Relaxed structures from a DFT study of the N vacancy at the threading edge (a-type) dislocation in AlN (P63mc)

They can include metastable forms and reference structures, such as a clean host or a free molecule. Learned potentials proposed many of the starting structures, and made any amorphous part.

The defect in the dipole's cell (Al340N339, charge +1), relaxed in r2SCAN:
679
Lattice="26.4386 0 -0.0002 1.6211 26.9622 -0.0001 0 0 9.9566" pbc="T T T"
Al 21.161 19.11 0.018
Al 26.255 19.251 0.011
Al 18.162 19.399 0.01
Al 23.853 21.786 0.008
Al 20.082 22.043 0.052
N 9.002 9.062 1.817
N 18.88 0.218 1.9
N 22.149 0.162 1.896
N 25.43 0.222 1.896
N 2.32 0.382 1.894
N 15.573 0.383 1.899
N 5.655 0.563 1.896
N 12.254 0.571 1.899
N 8.958 0.653 1.899
N 20.542 2.833 1.892
N 23.777 2.825 1.891
N 0.602 2.904 1.892
N 17.293 2.925 1.895
N 3.918 3.067 1.894
N 13.996 3.096 1.897
N 7.284 3.282 1.897
N 10.64 3.303 1.899
N 18.991 5.536 1.889
N 22.172 5.481 1.886
N 25.36 5.506 1.887
N 2.142 5.615 1.892
N 15.783 5.666 1.895
N 5.433 5.828 1.9
N 12.5 5.884 1.903
N 8.989 6.245 1.927
N 20.662 8.199 1.878
N 23.726 8.173 1.877
N 26.783 8.249 1.877
N 17.623 8.317 1.88
N 3.349 8.428 1.875
N 14.643 8.507 1.876
N 6.232 8.718 1.853
N 11.781 8.784 1.851
N 22.209 10.882 1.868
N 25.197 10.912 1.868
N 19.236 10.991 1.872
N 1.71 11.084 1.87
N 16.303 11.192 1.876
N 4.612 11.346 1.867
N 13.399 11.418 1.868
N 7.503 11.613 1.853
N 10.498 11.638 1.853
N 20.76 13.649 1.864
N 23.698 13.57 1.855
N 26.623 13.731 1.864
N 17.856 13.884 1.875
N 3.082 14.002 1.872
N 14.938 14.088 1.875
N 6.006 14.228 1.867
N 9.002 14.317 1.865
N 12.002 14.267 1.868
N 22.256 16.285 1.854
N 25.128 16.352 1.857
N 19.411 16.564 1.865
N 1.544 16.657 1.87
N 16.488 16.767 1.88
N 4.482 16.868 1.872
N 13.526 16.922 1.877
N 7.484 16.982 1.872
N 10.514 16.998 1.874
N 21.186 19.224 1.879
N 26.223 19.282 1.887
N 18.182 19.422 1.89
N 2.814 19.489 1.878
N 5.885 19.618 1.879
N 15.149 19.565 1.887
N 8.981 19.674 1.881
N 12.076 19.655 1.883
N 23.772 21.716 1.929
N 20.279 21.93 1.902
N 27.245 21.984 1.894
N 16.974 22.134 1.904
N 4.115 22.177 1.891
N 7.35 22.291 1.889
N 10.553 22.322 1.89
N 13.751 22.268 1.895
N 22.108 24.463 1.907
N 25.424 24.481 1.899
N 18.773 24.638 1.903
N 2.342 24.668 1.895
N 5.664 24.845 1.893
N 15.463 24.829 1.9
N 8.942 24.949 1.894
N 12.195 24.944 1.896
Al 18.901 2.034 2.473
Al 22.158 1.977 2.472
Al 25.422 2.031 2.471
Al 2.29 2.182 2.472
Al 15.611 2.19 2.474
Al 5.63 2.369 2.473
Al 12.285 2.384 2.474
Al 8.964 2.471 2.473
Al 20.569 4.635 2.473
Al 23.771 4.626 2.472
Al 0.554 4.702 2.473
Al 17.359 4.728 2.474
Al 3.824 4.859 2.476
Al 14.1 4.893 2.476
Al 7.174 5.072 2.499
Al 10.738 5.105 2.492
Al 19.104 7.335 2.476
Al 22.187 7.277 2.474
Al 25.28 7.301 2.474
Al 1.914 7.408 2.477
Al 16.057 7.463 2.478
Al 4.92 7.597 2.479
Al 13.079 7.652 2.48
Al 7.762 7.91 2.484
Al 10.274 7.955 2.49
Al 20.693 9.989 2.473
Al 23.713 9.961 2.472
Al 26.724 10.04 2.473
Al 17.707 10.115 2.475
Al 3.247 10.226 2.472
Al 14.77 10.309 2.473
Al 6.148 10.499 2.468
Al 11.874 10.557 2.47
Al 9.007 10.762 2.467
Al 22.211 12.656 2.469
Al 25.203 12.688 2.468
Al 19.245 12.778 2.471
Al 1.71 12.874 2.469
Al 16.33 12.993 2.473
Al 4.613 13.136 2.47
Al 13.414 13.205 2.472
Al 7.525 13.366 2.472
Al 10.49 13.388 2.473
Al 23.712 15.327 2.451
Al 20.76 15.423 2.46
Al 26.637 15.51 2.463
Al 17.883 15.682 2.475
Al 3.079 15.795 2.472
Al 14.957 15.88 2.475
Al 6.014 16.003 2.473
Al 12 16.04 2.475
Al 9.003 16.087 2.473
Al 22.482 18.039 2.486
Al 24.914 18.115 2.486
Al 19.587 18.346 2.46
Al 1.391 18.442 2.462
Al 16.607 18.555 2.479
Al 4.393 18.651 2.47
Al 13.582 18.705 2.476
Al 7.449 18.762 2.471
Al 10.522 18.778 2.473
Al 21.891 20.924 2.469
Al 25.66 21.005 2.47
Al 18.522 21.176 2.497
Al 2.539 21.256 2.464
Al 15.309 21.346 2.479
Al 5.769 21.398 2.469
Al 12.132 21.44 2.474
Al 8.959 21.458 2.471
Al 23.773 23.592 2.46
Al 20.397 23.747 2.486
Al 27.155 23.782 2.464
Al 17.063 23.929 2.48
Al 4.048 23.966 2.469
Al 7.325 24.082 2.471
Al 10.564 24.114 2.473
Al 13.797 24.061 2.476
Al 22.129 26.3 2.472
Al 25.419 26.311 2.469
Al 2.311 26.47 2.47
Al 18.812 26.453 2.477
Al 5.643 26.643 2.47
Al 15.495 26.634 2.475
Al 12.209 26.749 2.473
Al 8.942 26.751 2.471
N 7.729 7.826 4.339
N 10.303 7.853 4.34
N 9.011 10.732 4.325
N 7.536 13.346 4.348
N 10.486 13.369 4.349
N 23.719 15.292 4.325
N 20.728 15.38 4.336
N 26.669 15.471 4.345
N 19.517 18.325 4.338
N 1.449 18.431 4.348
N 18.9 2.048 4.384
N 22.157 1.992 4.382
N 25.424 2.054 4.381
N 2.292 2.21 4.382
N 15.611 2.209 4.386
N 5.636 2.397 4.387
N 12.284 2.405 4.389
N 8.965 2.494 4.389
N 20.57 4.645 4.377
N 23.77 4.638 4.375
N 0.551 4.719 4.377
N 17.363 4.738 4.379
N 3.821 4.88 4.382
N 14.107 4.909 4.384
N 7.198 5.109 4.389
N 10.731 5.13 4.391
N 19.109 7.329 4.367
N 22.187 7.277 4.367
N 25.276 7.301 4.366
N 1.902 7.401 4.364
N 16.074 7.449 4.366
N 4.892 7.574 4.359
N 13.114 7.622 4.36
N 20.689 9.977 4.361
N 23.714 9.952 4.359
N 26.731 10.026 4.359
N 17.7 10.096 4.363
N 3.256 10.204 4.36
N 14.767 10.286 4.363
N 6.154 10.472 4.351
N 11.872 10.526 4.351
N 22.206 12.64 4.352
N 25.215 12.669 4.352
N 1.733 12.848 4.356
N 19.226 12.752 4.357
N 16.316 12.97 4.364
N 4.631 13.114 4.358
N 13.403 13.184 4.36
N 17.868 15.658 4.367
N 3.095 15.775 4.363
N 14.948 15.863 4.367
N 6.025 15.989 4.359
N 11.994 16.028 4.362
N 9.006 16.077 4.359
N 22.275 17.952 4.398
N 25.106 18.048 4.41
N 16.594 18.548 4.375
N 4.411 18.646 4.365
N 13.58 18.701 4.373
N 7.454 18.761 4.367
N 10.523 18.778 4.369
N 21.904 20.907 4.422
N 25.639 21.015 4.408
N 18.568 21.194 4.414
N 2.525 21.272 4.386
N 5.764 21.413 4.379
N 15.328 21.357 4.391
N 8.96 21.471 4.378
N 12.139 21.45 4.381
N 23.777 23.628 4.381
N 20.401 23.746 4.4
N 27.153 23.812 4.382
N 17.073 23.947 4.393
N 4.046 23.993 4.382
N 7.327 24.104 4.382
N 10.567 24.132 4.383
N 13.803 24.079 4.387
N 22.126 26.315 4.39
N 25.422 26.336 4.386
N 2.314 26.501 4.383
N 18.813 26.468 4.391
N 5.647 26.673 4.384
N 15.495 26.655 4.389
N 8.945 26.775 4.385
N 12.21 26.77 4.386
Al 5.425 5.838 4.937
Al 12.514 5.892 4.934
Al 8.996 6.304 4.859
Al 9.006 9.002 4.937
Al 22.244 16.189 4.936
Al 21.044 19.172 4.948
Al 22.153 0.196 4.961
Al 18.876 0.252 4.963
Al 25.441 0.261 4.959
Al 2.329 0.42 4.959
Al 15.565 0.415 4.963
Al 5.66 0.593 4.959
Al 12.249 0.598 4.961
Al 8.958 0.677 4.959
Al 0.607 2.934 4.957
Al 20.543 2.856 4.96
Al 23.781 2.85 4.959
Al 17.292 2.95 4.959
Al 3.921 3.098 4.956
Al 13.994 3.122 4.957
Al 7.286 3.314 4.95
Al 10.639 3.329 4.95
Al 18.995 5.547 4.957
Al 22.173 5.493 4.958
Al 25.358 5.519 4.956
Al 2.135 5.629 4.952
Al 15.794 5.676 4.952
Al 20.662 8.194 4.96
Al 23.726 8.171 4.959
Al 26.783 8.243 4.959
Al 17.625 8.306 4.961
Al 3.346 8.413 4.96
Al 14.65 8.488 4.96
Al 6.237 8.685 4.951
Al 11.776 8.744 4.952
Al 22.207 10.866 4.961
Al 25.205 10.895 4.96
Al 19.225 10.969 4.961
Al 1.725 11.06 4.96
Al 16.292 11.167 4.961
Al 4.628 11.32 4.957
Al 13.388 11.391 4.96
Al 7.518 11.583 4.956
Al 10.49 11.607 4.957
Al 23.705 13.541 4.959
Al 20.743 13.613 4.957
Al 26.647 13.695 4.958
Al 17.839 13.852 4.961
Al 3.103 13.973 4.958
Al 14.922 14.062 4.963
Al 6.024 14.205 4.96
Al 11.989 14.244 4.962
Al 9.004 14.299 4.959
Al 25.146 16.27 4.954
Al 19.399 16.526 4.96
Al 1.559 16.63 4.958
Al 16.475 16.741 4.967
Al 4.497 16.85 4.963
Al 13.516 16.904 4.967
Al 7.49 16.971 4.963
Al 10.511 16.987 4.964
Al 26.346 19.264 4.96
Al 18.153 19.395 4.974
Al 2.847 19.481 4.963
Al 5.895 19.618 4.965
Al 15.138 19.557 4.973
Al 8.983 19.675 4.965
Al 12.072 19.653 4.968
Al 23.842 21.831 4.965
Al 20.288 21.958 5.001
Al 27.275 22.031 4.969
Al 4.123 22.203 4.964
Al 16.97 22.155 4.978
Al 7.353 22.308 4.964
Al 10.553 22.335 4.965
Al 13.748 22.282 4.969
Al 22.112 24.506 4.967
Al 25.445 24.533 4.961
Al 2.355 24.71 4.961
Al 18.764 24.671 4.972
Al 5.671 24.876 4.962
Al 15.455 24.856 4.968
Al 8.944 24.972 4.962
Al 12.192 24.966 4.964
Al 23.661 18.773 5.174
N 6.232 8.718 6.831
N 11.78 8.784 6.83
N 9.002 9.062 6.795
N 22.209 10.873 6.846
N 25.199 10.904 6.845
N 19.232 10.982 6.85
N 1.713 11.079 6.849
N 4.612 11.345 6.846
N 13.399 11.417 6.846
N 7.503 11.613 6.832
N 10.498 11.637 6.831
N 20.75 13.623 6.838
N 23.701 13.552 6.834
N 26.63 13.715 6.842
N 3.082 14 6.85
N 6.007 14.227 6.845
N 9.002 14.316 6.843
N 12.001 14.266 6.846
N 22.245 16.175 6.787
N 25.131 16.286 6.818
N 21.011 19.213 6.813
N 26.367 19.298 6.832
N 18.881 0.22 6.878
N 22.15 0.165 6.875
N 25.433 0.226 6.874
N 2.322 0.385 6.873
N 15.574 0.382 6.877
N 5.656 0.564 6.874
N 12.254 0.571 6.877
N 8.959 0.654 6.877
N 20.542 2.833 6.87
N 23.778 2.826 6.869
N 0.603 2.905 6.87
N 17.293 2.925 6.873
N 3.919 3.068 6.872
N 13.996 3.095 6.875
N 7.284 3.283 6.876
N 10.64 3.303 6.877
N 18.99 5.535 6.867
N 22.172 5.48 6.865
N 25.36 5.505 6.865
N 2.143 5.615 6.87
N 15.783 5.666 6.873
N 5.434 5.828 6.878
N 12.5 5.884 6.881
N 8.989 6.245 6.905
N 20.661 8.195 6.856
N 23.726 8.17 6.855
N 26.784 8.246 6.855
N 17.622 8.314 6.858
N 3.35 8.427 6.853
N 14.643 8.506 6.855
N 16.302 11.191 6.854
N 17.855 13.88 6.854
N 14.936 14.087 6.853
N 19.412 16.563 6.86
N 1.541 16.661 6.855
N 16.482 16.767 6.858
N 4.486 16.869 6.851
N 13.524 16.922 6.855
N 7.486 16.982 6.851
N 10.514 16.998 6.852
N 18.123 19.425 6.863
N 2.865 19.497 6.853
N 5.901 19.621 6.857
N 15.129 19.568 6.864
N 8.984 19.675 6.859
N 12.071 19.656 6.861
N 23.818 21.775 6.852
N 20.314 21.92 6.919
N 27.273 22.004 6.874
N 16.975 22.138 6.882
N 4.125 22.184 6.868
N 7.353 22.294 6.867
N 10.554 22.323 6.868
N 13.75 22.27 6.873
N 22.114 24.469 6.888
N 25.433 24.493 6.88
N 18.778 24.635 6.887
N 2.347 24.675 6.874
N 5.666 24.848 6.871
N 15.463 24.83 6.879
N 12.195 24.945 6.875
N 8.943 24.95 6.872
N 23.641 18.929 7.012
Al 21.966 20.853 7.337
Al 22.158 1.978 7.45
Al 25.423 2.033 7.45
Al 6.148 10.499 7.446
Al 11.874 10.557 7.448
Al 9.007 10.762 7.446
Al 22.209 12.644 7.447
Al 25.206 12.676 7.448
Al 4.614 13.135 7.448
Al 3.084 15.793 7.449
Al 22.158 17.881 7.365
Al 25.188 18.012 7.408
Al 25.696 21.01 7.399
Al 18.54 21.182 7.433
Al 2.554 21.262 7.441
Al 5.775 21.401 7.447
Al 8.961 21.459 7.449
Al 23.782 23.596 7.442
Al 20.406 23.73 7.448
Al 27.161 23.792 7.447
Al 4.051 23.97 7.448
Al 7.327 24.083 7.449
Al 25.421 26.316 7.448
Al 2.313 26.474 7.449
Al 18.815 26.45 7.449
Al 5.644 26.645 7.449
Al 8.942 26.752 7.45
Al 18.902 2.034 7.451
Al 2.291 2.183 7.45
Al 15.612 2.19 7.451
Al 5.631 2.37 7.451
Al 12.286 2.384 7.452
Al 8.964 2.472 7.451
Al 20.569 4.635 7.451
Al 23.771 4.626 7.451
Al 0.554 4.702 7.451
Al 17.359 4.728 7.452
Al 3.825 4.859 7.454
Al 14.1 4.893 7.454
Al 7.174 5.072 7.478
Al 10.738 5.105 7.47
Al 19.103 7.333 7.454
Al 22.187 7.276 7.452
Al 25.281 7.3 7.453
Al 1.915 7.407 7.455
Al 16.056 7.462 7.457
Al 4.921 7.597 7.458
Al 13.079 7.652 7.458
Al 7.762 7.91 7.462
Al 10.273 7.954 7.469
Al 20.692 9.984 7.452
Al 23.713 9.956 7.45
Al 26.726 10.036 7.452
Al 17.704 10.111 7.454
Al 3.249 10.223 7.451
Al 14.769 10.308 7.452
Al 19.237 12.764 7.452
Al 1.716 12.865 7.451
Al 16.327 12.991 7.452
Al 13.413 13.204 7.45
Al 7.525 13.365 7.45
Al 10.49 13.387 7.451
Al 23.71 15.296 7.455
Al 20.739 15.375 7.454
Al 26.652 15.479 7.455
Al 17.874 15.677 7.452
Al 14.953 15.879 7.454
Al 6.016 16.001 7.451
Al 11.998 16.039 7.453
Al 9.004 16.086 7.452
Al 19.496 18.362 7.469
Al 1.47 18.456 7.464
Al 16.575 18.557 7.459
Al 4.421 18.652 7.453
Al 13.572 18.705 7.455
Al 7.458 18.762 7.451
Al 10.521 18.778 7.452
Al 15.31 21.348 7.45
Al 12.132 21.441 7.451
Al 17.066 23.93 7.454
Al 10.565 24.115 7.451
Al 13.798 24.062 7.453
Al 22.129 26.301 7.45
Al 15.495 26.634 7.452
Al 12.209 26.75 7.451
Al 23.56 19.13 9.005
N 22.255 17.89 9.219
N 19.109 7.33 9.346
N 22.187 7.277 9.345
N 25.276 7.301 9.344
N 1.901 7.402 9.343
N 16.074 7.45 9.345
N 4.891 7.575 9.337
N 13.114 7.623 9.339
N 7.729 7.826 9.317
N 10.303 7.853 9.319
N 20.689 9.978 9.34
N 23.714 9.953 9.338
N 26.73 10.028 9.338
N 17.701 10.097 9.342
N 3.253 10.208 9.339
N 14.767 10.287 9.342
N 6.153 10.473 9.329
N 11.872 10.527 9.329
N 9.01 10.732 9.304
N 22.208 12.641 9.33
N 25.213 12.672 9.331
N 19.229 12.755 9.338
N 1.722 12.86 9.338
N 16.318 12.972 9.343
N 4.627 13.116 9.337
N 13.403 13.184 9.339
N 7.535 13.347 9.327
N 10.485 13.369 9.328
N 23.716 15.299 9.324
N 20.744 15.382 9.331
N 26.632 15.503 9.334
N 17.872 15.662 9.341
N 3.086 15.777 9.338
N 14.95 15.864 9.346
N 6.02 15.99 9.338
N 11.994 16.028 9.34
N 9.004 16.077 9.337
N 25.044 18.092 9.275
N 4.397 18.647 9.349
N 7.45 18.761 9.348
N 10.522 18.777 9.349
N 22.327 20.662 9.278
N 18.901 2.049 9.363
N 22.157 1.991 9.361
N 25.423 2.053 9.36
N 2.292 2.21 9.361
N 15.611 2.213 9.363
N 5.636 2.397 9.366
N 12.283 2.406 9.368
N 8.965 2.494 9.367
N 20.571 4.645 9.355
N 23.77 4.637 9.354
N 0.551 4.719 9.355
N 17.364 4.738 9.358
N 3.821 4.881 9.36
N 14.107 4.91 9.362
N 7.197 5.109 9.368
N 10.731 5.13 9.369
N 1.409 18.442 9.359
N 19.548 18.354 9.364
N 16.602 18.55 9.358
N 13.581 18.701 9.353
N 25.621 21 9.352
N 18.531 21.196 9.37
N 2.524 21.272 9.362
N 5.762 21.412 9.358
N 12.136 21.449 9.359
N 15.318 21.355 9.365
N 8.958 21.47 9.356
N 23.775 23.603 9.379
N 20.395 23.747 9.374
N 27.15 23.804 9.365
N 17.067 23.95 9.372
N 4.046 23.992 9.362
N 7.326 24.103 9.36
N 10.566 24.132 9.361
N 13.801 24.079 9.365
N 22.125 26.308 9.37
N 25.421 26.332 9.366
N 2.312 26.498 9.362
N 18.811 26.477 9.365
N 5.646 26.672 9.363
N 15.494 26.658 9.367
N 8.945 26.775 9.363
N 12.21 26.771 9.365
Al 8.996 6.304 9.837
Al 22.152 0.193 9.939
Al 18.877 0.253 9.941
Al 25.44 0.258 9.938
Al 2.328 0.418 9.938
Al 15.562 0.421 9.941
Al 5.659 0.593 9.937
Al 12.247 0.599 9.939
Al 8.957 0.677 9.937
Al 23.78 2.85 9.937
Al 0.606 2.934 9.936
Al 20.543 2.857 9.938
Al 17.292 2.951 9.938
Al 3.921 3.098 9.934
Al 13.993 3.124 9.935
Al 7.286 3.314 9.928
Al 10.638 3.329 9.929
Al 18.995 5.547 9.935
Al 22.174 5.493 9.936
Al 25.358 5.519 9.935
Al 2.135 5.63 9.931
Al 15.794 5.676 9.931
Al 5.424 5.839 9.915
Al 12.514 5.892 9.913
Al 20.662 8.195 9.938
Al 23.726 8.171 9.938
Al 26.783 8.245 9.938
Al 17.626 8.307 9.939
Al 3.345 8.416 9.938
Al 14.65 8.488 9.939
Al 6.237 8.686 9.929
Al 11.776 8.744 9.93
Al 9.005 9.002 9.916
Al 22.208 10.868 9.939
Al 25.205 10.899 9.939
Al 19.227 10.97 9.941
Al 1.721 11.068 9.939
Al 16.293 11.168 9.94
Al 4.627 11.322 9.936
Al 13.388 11.391 9.938
Al 7.518 11.583 9.934
Al 10.489 11.607 9.935
Al 23.704 13.547 9.939
Al 20.748 13.617 9.943
Al 26.633 13.717 9.94
Al 17.842 13.854 9.94
Al 3.1 13.976 9.938
Al 14.922 14.062 9.942
Al 6.022 14.205 9.939
Al 11.989 14.244 9.941
Al 9.004 14.299 9.938
Al 22.261 16.227 9.948
Al 25.102 16.352 9.948
Al 19.405 16.526 9.937
Al 1.549 16.631 9.942
Al 16.478 16.74 9.948
Al 4.49 16.849 9.943
Al 13.517 16.903 9.946
Al 7.487 16.97 9.942
Al 10.511 16.987 9.943
Al 5.888 19.617 9.945
Al 8.98 19.675 9.944
Al 12.072 19.653 9.947
Al 27.265 22.013 9.937
Al 4.12 22.2 9.942
Al 7.351 22.307 9.942
Al 10.551 22.335 9.943
Al 13.742 22.282 9.947
Al 22.118 24.498 9.947
Al 25.441 24.525 9.938
Al 2.353 24.705 9.94
Al 18.745 24.697 9.948
Al 5.67 24.875 9.94
Al 15.45 24.861 9.946
Al 8.943 24.971 9.94
Al 12.19 24.966 9.942
Al 2.825 19.482 9.951
Al 15.139 19.556 9.953
Al 16.939 22.16 9.954
